Relaxed surfaces of AgCdSb (F-43m)

Miller indices refer to the conventional cell with roughly a = 6.7 Å. A slab's termination, or an adsorbate's site, needn't be the most stable one. Unless it was free, the lattice is the bulk crystal's, which may come from another functional.

A (100) slab with O2H added as an adsorbate (6 Ag, 6 Cd, 1 H, 2 O and 6 Sb atoms), relaxed in RPBE with the first 11 atoms held:
21
Lattice="6.7732 0 0 0 6.7732 0 0 0 24.5598" pbc="T T F"
Ag 0 0 6.75
Sb 4.931 1.801 7.622
Sb 1.842 4.972 7.622
Cd 1.976 1.964 7.655
Cd 4.797 4.809 7.655
Ag 0 3.387 9.331
Ag 3.387 0 9.439
Sb 1.656 1.693 11.03
Cd 5.136 1.693 11.03
Cd 1.637 5.08 11.03
Sb 5.117 5.08 11.03
Ag 3.458 3.468 12.665
Ag 6.666 6.692 12.789
Cd 1.453 1.956 14.147
Sb 5.045 1.749 14.331
Sb 1.719 5.098 14.311
Cd 4.024 6.185 15.564
Ag 6.516 3.694 15.686
O 5.124 4.935 17.032
O 5.939 5.868 17.874
H 5.605 5.604 18.752

A (100) slab (6 Ag, 6 Cd and 6 Sb atoms), relaxed in RPBE with the first 11 atoms held:
18
Lattice="6.7732 0 0 0 6.7732 0 0 0 24.5598" pbc="T T F"
Ag 0 0 6.75
Sb 4.931 1.801 7.622
Sb 1.842 4.972 7.622
Cd 1.976 1.964 7.655
Cd 4.797 4.809 7.655
Ag 0 3.387 9.331
Ag 3.387 0 9.439
Sb 1.656 1.693 11.03
Cd 5.136 1.693 11.03
Cd 1.637 5.08 11.03
Sb 5.117 5.08 11.03
Ag 3.389 3.385 12.618
Ag 0 0 12.748
Cd 1.973 1.432 14.426
Cd 4.804 5.344 14.432
Sb 4.915 1.585 14.459
Sb 1.863 5.189 14.45
Ag 0.002 3.389 15.293
